Relaxed structures: Pm-3m CoGa(110) on P63mc CdSe(11-20)

9 cells of CoGa(110) on 2 of CdSe(11-20), with [1-1-2] along [0001]; the film is strained by +1.8% and +1.5% in the plane and −1.1% along its normal. The learned potential PET-MAD placed the film on the substrate, for up to three pairs of terminations. DFT then relaxed up to 6 Å on each side of the interface, with the rest of the substrate held and the rest of the film rigid, and the same atoms of each slab alone.

The strained slab of Pm-3m CoGa(110) alone (54 Co and 54 Ga atoms), relaxed in r2SCAN+rVV10:
108
Lattice="7.0487 0 0 0 14.9942 0 0 0 24" pbc="T T F"
Ga 4.814 0.907 6.905
Ga 2.465 2.574 6.903
Ga 0.115 4.239 6.901
Ga 4.813 5.906 6.904
Ga 2.465 7.571 6.905
Ga 0.115 9.236 6.906
Ga 4.814 10.903 6.903
Ga 2.464 12.569 6.904
Ga 0.115 14.234 6.903
Co 2.464 0.073 7.163
Co 0.115 1.738 7.163
Co 4.813 3.405 7.162
Co 2.463 5.071 7.163
Co 0.116 6.735 7.164
Co 4.813 8.402 7.163
Co 2.465 10.069 7.163
Co 0.114 11.734 7.163
Co 4.814 13.4 7.163
Ga 1.286 0.902 9.034
Ga 5.986 2.569 9.033
Ga 3.636 4.235 9.034
Ga 1.286 5.899 9.035
Ga 5.985 7.567 9.034
Ga 3.636 9.234 9.034
Ga 1.287 10.899 9.034
Ga 5.986 12.565 9.034
Ga 3.636 14.231 9.034
Co 5.986 0.069 9.071
Co 3.637 1.735 9.071
Co 1.287 3.399 9.071
Co 5.985 5.067 9.071
Co 3.635 6.734 9.072
Co 1.287 8.399 9.071
Co 5.987 10.064 9.07
Co 3.637 11.731 9.071
Co 1.286 13.397 9.071
Co 2.462 0.07 11.025
Ga 4.812 0.903 11.007
Co 0.113 1.736 11.025
Ga 2.463 2.569 11.008
Co 4.813 3.402 11.025
Ga 0.113 4.236 11.008
Co 2.463 5.067 11.026
Ga 4.812 5.902 11.008
Co 0.113 6.734 11.025
Ga 2.463 7.567 11.007
Co 4.812 8.4 11.026
Ga 0.114 9.234 11.007
Co 2.463 10.066 11.025
Ga 4.812 10.899 11.008
Co 0.114 11.732 11.025
Ga 2.463 12.565 11.007
Co 4.812 13.397 11.025
Ga 0.113 14.232 11.007
Co 5.988 0.069 12.978
Ga 1.288 0.903 12.997
Co 3.638 1.735 12.978
Ga 5.987 2.569 12.997
Co 1.289 3.401 12.978
Ga 3.637 4.235 12.997
Co 5.988 5.067 12.978
Ga 1.288 5.901 12.997
Co 3.638 6.733 12.978
Ga 5.987 7.567 12.997
Co 1.289 8.399 12.978
Ga 3.637 9.233 12.997
Co 5.988 10.065 12.978
Ga 1.288 10.899 12.997
Co 3.638 11.731 12.978
Ga 5.987 12.565 12.997
Co 1.289 13.397 12.978
Ga 3.637 14.231 12.997
Co 2.461 0.068 14.933
Co 0.111 1.734 14.933
Co 4.811 3.4 14.933
Co 2.461 5.066 14.933
Co 0.111 6.732 14.933
Co 4.811 8.398 14.933
Co 2.461 10.064 14.933
Co 0.111 11.73 14.933
Co 4.811 13.396 14.933
Ga 4.811 0.902 14.97
Ga 2.461 2.568 14.97
Ga 0.112 4.234 14.97
Ga 4.811 5.9 14.97
Ga 2.461 7.566 14.97
Ga 0.112 9.232 14.97
Ga 4.811 10.898 14.97
Ga 2.461 12.564 14.97
Ga 0.112 14.23 14.97
Co 5.988 0.071 16.839
Co 3.638 1.738 16.839
Co 1.289 3.404 16.839
Co 5.988 5.069 16.839
Co 3.638 6.736 16.839
Co 1.289 8.402 16.839
Co 5.988 10.068 16.839
Co 3.638 11.734 16.839
Co 1.289 13.4 16.839
Ga 1.289 0.906 17.099
Ga 5.988 2.572 17.099
Ga 3.639 4.238 17.099
Ga 1.289 5.904 17.099
Ga 5.988 7.57 17.099
Ga 3.639 9.236 17.099
Ga 1.289 10.902 17.099
Ga 5.988 12.568 17.099
Ga 3.639 14.234 17.099
